Relaxed surfaces of MoMn (Fd-3m)

Miller indices refer to the conventional cell with roughly a = 6.1 Å. A slab's termination, or an adsorbate's site, needn't be the most stable one. Unless it was free, the lattice is the bulk crystal's, which may come from another functional.

A (110) slab (20 Mn and 20 Mo atoms), relaxed in r2SCAN:
40
Lattice="7.4942 0 0 -2.5319 7.1072 0 0 0 23.2919" pbc="T T F"
Mn 4.992 1.81 7.243
Mn -0.017 2.632 7.243
Mn -0.021 5.364 7.243
Mn 2.465 6.185 7.243
Mo 2.455 0.924 7.407
Mo 2.52 3.518 7.407
Mo 4.936 4.478 7.407
Mo -2.493 7.072 7.407
Mo 6.252 0.892 9.46
Mn 1.257 1.779 9.475
Mn 3.718 2.663 9.475
Mo 6.217 3.55 9.46
Mo 1.239 4.445 9.46
Mn 3.738 5.333 9.475
Mn -1.295 6.217 9.475
Mo 1.204 7.104 9.46
Mo 2.5 0.895 11.646
Mn 5.01 1.785 11.646
Mn -0.035 2.657 11.646
Mo 2.475 3.547 11.646
Mo 4.981 4.449 11.646
Mn -0.003 5.339 11.646
Mn 2.446 6.211 11.646
Mo 4.956 7.101 11.646
Mo 6.252 0.892 13.832
Mn 1.257 1.779 13.816
Mn 3.718 2.663 13.816
Mo 6.217 3.55 13.832
Mo 1.239 4.445 13.832
Mn 3.738 5.333 13.816
Mn -1.295 6.217 13.816
Mo 1.204 7.104 13.832
Mo 2.455 0.924 15.885
Mo 2.52 3.518 15.885
Mo 4.936 4.478 15.885
Mo -2.493 7.072 15.885
Mn 4.992 1.81 16.049
Mn -0.017 2.632 16.049
Mn -0.021 5.364 16.049
Mn 2.465 6.185 16.049

A (311) slab (12 Mn and 12 Mo atoms, net moment 3.7 μB), relaxed in r2SCAN:
24
Lattice="4.356 0 0 2.178 7.1708 0 0 0 25.256" pbc="T T F"
Mo 4.356 4.377 7.601
Mn 4.356 1.446 7.682
Mn 2.178 5.929 8.182
Mo 2.178 3.285 8.664
Mo 2.178 0.595 9.148
Mn 4.356 5.195 9.684
Mn 4.356 2.651 10.068
Mo 4.356 0.004 10.485
Mo 2.178 4.548 11.011
Mn 2.178 1.935 11.462
Mn 4.356 6.552 11.945
Mo 4.356 3.933 12.427
Mo 4.356 1.319 12.829
Mn 2.178 5.872 13.311
Mn 2.178 3.317 13.794
Mo 2.178 0.704 14.245
Mo 4.356 5.248 14.771
Mn 4.356 2.601 15.188
Mn 4.356 0.057 15.572
Mo 2.178 4.658 16.108
Mo 2.178 1.968 16.592
Mn 4.356 6.494 17.074
Mn 4.356 3.807 17.574
Mo 4.356 0.875 17.655

A (111) slab (8 Mn and 8 Mo atoms), relaxed in r2SCAN:
16
Lattice="4.356 0 0 -2.178 3.7724 0 0 0 27.8256" pbc="T T F"
Mo 2.178 1.257 7.541
Mn 0 2.515 8.214
Mn 0 0 8.938
Mo 2.178 1.257 9.974
Mo 0 2.515 10.82
Mn 0 0 11.677
Mn 2.178 1.257 12.612
Mo 0 2.515 13.483
Mo 0 0 14.343
Mn 2.178 1.257 15.214
Mn 0 2.515 16.149
Mo 0 0 17.006
Mo 2.178 1.257 17.851
Mn 0 2.515 18.888
Mn 0 0 19.612
Mo 2.178 1.257 20.284

A (100) slab (16 Mn and 16 Mo atoms), relaxed in r2SCAN:
32
Lattice="4.356 0 0 0 8.6682 0 0 0 25.3556" pbc="T T F"
Mn 2.178 2.174 7.174
Mn 2.178 6.508 7.174
Mo 0 0.118 7.451
Mo 0 4.452 7.451
Mn 0 2.133 8.815
Mo 2.178 4.322 8.81
Mn 0 6.467 8.815
Mo 2.178 8.656 8.81
Mn 0 0.018 10.352
Mo 2.178 2.162 10.389
Mn 0 4.352 10.352
Mo 2.178 6.496 10.389
Mn 2.178 0.014 11.921
Mo 0 2.197 11.907
Mn 2.178 4.348 11.921
Mo 0 6.532 11.907
Mo 0 0.046 13.449
Mn 2.178 2.229 13.434
Mo 0 4.38 13.449
Mn 2.178 6.564 13.434
Mo 2.178 0.081 14.967
Mn 0 2.226 15.003
Mo 2.178 4.416 14.967
Mn 0 6.56 15.003
Mn 0 0.111 16.541
Mo 2.178 2.256 16.546
Mn 0 4.445 16.541
Mo 2.178 6.59 16.546
Mo 0 2.126 17.905
Mo 0 6.46 17.905
Mn 2.178 0.069 18.182
Mn 2.178 4.404 18.182

A (210) slab (32 Mn and 32 Mo atoms), relaxed in r2SCAN:
64
Lattice="7.4942 0 0 2.5319 11.2432 0 0 0 24.9081" pbc="T T F"
Mn 7.649 1.708 7.272
Mn 5.167 7.33 7.272
Mo 6.286 4.705 7.559
Mo 3.805 10.327 7.559
Mn 5.068 2.283 7.891
Mn 2.587 7.905 7.891
Mo 3.896 4.996 8.058
Mo 8.909 10.617 8.058
Mn 1.278 5.586 8.583
Mn 6.291 11.207 8.583
Mo 2.489 2.705 8.692
Mo 7.502 8.326 8.692
Mn 1.27 0.543 9.409
Mo 7.503 3.341 9.371
Mn 6.283 6.164 9.409
Mo 5.022 8.963 9.371
Mo 6.254 1.083 10.026
Mn 4.993 3.926 10.049
Mo 3.772 6.705 10.026
Mn 2.512 9.548 10.049
Mo 3.728 1.698 10.7
Mn 2.513 4.467 10.71
Mo 8.741 7.319 10.7
Mn 7.526 10.088 10.71
Mn 1.221 2.252 11.443
Mo 7.522 5.062 11.414
Mn 6.234 7.874 11.443
Mo 5.041 10.683 11.414
Mn 6.275 2.806 12.115
Mo 5.007 5.612 12.114
Mn 3.793 8.428 12.115
Mo 10.02 11.234 12.114
Mn 4.979 0.566 12.793
Mo 3.766 3.382 12.794
Mn 2.498 6.188 12.793
Mo 8.779 9.004 12.794
Mn 2.539 1.12 13.465
Mo 1.251 3.932 13.495
Mn 7.552 6.742 13.465
Mo 6.264 9.554 13.495
Mo 7.526 1.675 14.208
Mn 6.26 4.527 14.198
Mo 5.044 7.296 14.208
Mn 3.778 10.149 14.198
Mo 5 2.289 14.882
Mn 3.78 5.068 14.859
Mo 2.519 7.911 14.882
Mn 8.793 10.689 14.859
Mo 3.751 0.031 15.537
Mn 2.49 2.83 15.5
Mo 8.764 5.653 15.537
Mn 7.503 8.451 15.5
Mo 1.271 0.668 16.216
Mo 6.284 6.289 16.216
Mn 7.495 3.408 16.325
Mn 5.014 9.03 16.325
Mo 4.877 3.998 16.85
Mo 2.396 9.62 16.85
Mn 6.186 1.089 17.017
Mn 3.705 6.711 17.017
Mo 2.486 4.289 17.349
Mo 7.5 9.91 17.349
Mn 3.605 1.664 17.636
Mn 8.618 7.286 17.636

A (331) slab (16 Mn and 16 Mo atoms), relaxed in r2SCAN:
32
Lattice="4.356 0 0 2.178 9.4535 0 0 0 25.4905" pbc="T T F"
Mo 4.356 1.52 7.635
Mn 4.356 8.944 7.63
Mn 2.178 7.252 7.982
Mo 4.356 5.857 8.565
Mo 2.178 4.317 8.741
Mn 2.178 1.557 9.228
Mn 4.356 3.052 9.206
Mo 4.356 0.003 9.6
Mo 4.356 7.986 10.099
Mn 2.178 6.434 10.493
Mn 4.356 4.966 10.858
Mo 2.178 3.493 11.16
Mo 4.356 1.974 11.539
Mn 2.178 0.519 11.8
Mn 2.178 8.439 12.172
Mo 4.356 6.947 12.518
Mo 2.178 5.447 12.973
Mn 4.356 3.955 13.32
Mn 2.178 2.422 13.691
Mo 4.356 0.967 13.952
Mo 4.356 8.901 14.331
Mn 2.178 7.428 14.634
Mn 4.356 5.96 14.998
Mo 2.178 4.408 15.392
Mo 4.356 2.938 15.891
Mn 2.178 1.384 16.263
Mn 2.178 9.342 16.285
Mo 4.356 8.077 16.751
Mo 2.178 6.538 16.927
Mn 4.356 5.142 17.509
Mo 4.356 1.421 17.856
Mn 2.178 3.45 17.862

A (211) slab (36 Mn and 36 Mo atoms), relaxed in r2SCAN:
72
Lattice="4.356 0 0 0 21.1789 0 0 0 24.6397" pbc="T T F"
Mn 0 8.99 7.234
Mn 0 19.58 7.234
Mn 0 1.071 7.28
Mn 0 11.66 7.28
Mo 0 3.724 7.451
Mo 0 6.258 7.513
Mo 0 14.314 7.451
Mo 0 16.847 7.513
Mn 2.178 7.902 8.435
Mn 2.178 18.492 8.435
Mo 2.178 0.011 8.533
Mn 2.178 5.279 8.537
Mo 2.178 10.601 8.533
Mn 2.178 15.868 8.537
Mo 2.178 2.68 8.552
Mo 2.178 13.269 8.552
Mo 0 9.749 9.749
Mo 0 20.339 9.749
Mn 0 1.815 9.832
Mn 0 4.371 9.79
Mo 0 7.042 9.806
Mn 0 12.404 9.832
Mn 0 14.96 9.79
Mo 0 17.631 9.806
Mn 2.178 8.826 11.023
Mn 2.178 19.416 11.023
Mn 2.178 0.857 11.053
Mo 2.178 3.525 11.103
Mo 2.178 6.181 11.058
Mn 2.178 11.447 11.053
Mo 2.178 14.115 11.103
Mo 2.178 16.77 11.058
Mn 0 5.311 12.312
Mn 0 7.926 12.327
Mo 0 10.577 12.285
Mn 0 15.901 12.312
Mn 0 18.515 12.327
Mo 0 21.166 12.285
Mo 0 2.66 12.355
Mo 0 13.25 12.355
Mo 2.178 9.711 13.537
Mo 2.178 20.301 13.537
Mn 2.178 1.79 13.586
Mn 2.178 4.41 13.617
Mo 2.178 7.056 13.582
Mn 2.178 12.379 13.586
Mn 2.178 15 13.617
Mo 2.178 17.646 13.582
Mn 0 0.832 14.808
Mo 0 6.195 14.834
Mn 0 8.866 14.85
Mn 0 11.422 14.808
Mo 0 16.785 14.834
Mn 0 19.455 14.85
Mo 0 3.488 14.891
Mo 0 14.077 14.891
Mo 2.178 2.636 16.107
Mn 2.178 7.958 16.103
Mo 2.178 10.557 16.088
Mo 2.178 13.225 16.107
Mn 2.178 18.547 16.103
Mo 2.178 21.146 16.088
Mn 2.178 5.335 16.204
Mn 2.178 15.924 16.204
Mo 0 6.979 17.127
Mo 0 17.568 17.127
Mo 0 9.512 17.189
Mo 0 20.102 17.189
Mn 0 1.577 17.359
Mn 0 4.247 17.406
Mn 0 12.166 17.359
Mn 0 14.836 17.406

A (221) slab (44 Mn and 44 Mo atoms), relaxed in r2SCAN:
88
Lattice="8.6682 0 0 0.0876 13.0385 0 0 0 25.3591" pbc="T T F"
Mn 4.34 11.645 7.278
Mn 8.674 11.645 7.278
Mo 2.141 5.069 7.588
Mo 6.475 5.069 7.588
Mn 2.158 0.148 7.82
Mn 6.492 0.148 7.82
Mo 4.337 6.497 7.915
Mo 8.671 6.497 7.915
Mn 2.171 7.983 8.267
Mn 6.506 7.983 8.267
Mo 4.331 1.478 8.392
Mo 8.665 1.478 8.392
Mn 0.075 9.406 8.852
Mn 4.409 9.406 8.852
Mo 2.183 2.862 8.97
Mo 6.517 2.862 8.97
Mo 2.265 10.897 9.235
Mo 6.599 10.897 9.235
Mn 4.335 4.335 9.269
Mn 8.67 4.335 9.269
Mn 2.189 5.758 9.85
Mn 6.523 5.758 9.85
Mo 4.399 12.329 9.806
Mo 8.733 12.329 9.806
Mo 4.366 7.216 10.347
Mo 8.7 7.216 10.347
Mn 2.154 0.736 10.42
Mn 6.488 0.736 10.42
Mo 2.199 8.725 10.838
Mo 6.533 8.725 10.838
Mn 0.037 2.185 10.878
Mn 4.371 2.185 10.878
Mn 4.379 10.138 11.402
Mn 8.713 10.138 11.402
Mo 2.192 3.636 11.453
Mo 6.526 3.636 11.453
Mo 4.345 5.084 11.918
Mo 8.679 5.084 11.918
Mn 2.256 11.563 11.881
Mn 6.591 11.563 11.881
Mo 0.005 0.001 12.393
Mo 4.339 0.001 12.393
Mn 2.192 6.546 12.409
Mn 6.526 6.546 12.409
Mo 2.173 1.447 12.966
Mo 6.508 1.447 12.966
Mn 0.073 7.94 12.95
Mn 4.407 7.94 12.95
Mo 2.255 9.402 13.441
Mo 6.589 9.402 13.441
Mn 4.343 2.924 13.479
Mn 8.677 2.924 13.479
Mo 0.074 10.85 13.906
Mo 4.408 10.85 13.906
Mn 2.22 4.348 13.957
Mn 6.554 4.348 13.957
Mo 0.067 5.762 14.521
Mo 4.401 5.762 14.521
Mn 2.228 12.302 14.481
Mn 6.563 12.302 14.481
Mn 0.024 0.712 14.939
Mn 4.358 0.712 14.939
Mo 2.234 7.27 15.012
Mo 6.568 7.27 15.012
Mn 0.077 8.728 15.509
Mn 4.411 8.728 15.509
Mo 2.201 2.157 15.553
Mo 6.535 2.157 15.553
Mo 4.335 3.59 16.125
Mo 8.669 3.59 16.125
Mn 2.264 10.151 16.09
Mn 6.598 10.151 16.09
Mo 0.083 11.624 16.389
Mo 4.417 11.624 16.389
Mn 2.19 5.081 16.507
Mn 6.524 5.081 16.507
Mo 2.269 13.008 16.967
Mo 6.603 13.008 16.967
Mn 0.094 6.504 17.092
Mn 4.428 6.504 17.092
Mo 2.263 7.989 17.445
Mo 6.597 7.989 17.445
Mn 0.02 1.3 17.539
Mn 4.354 1.3 17.539
Mo 0.125 9.418 17.771
Mo 4.459 9.418 17.771
Mn 2.26 2.841 18.081
Mn 6.594 2.841 18.081
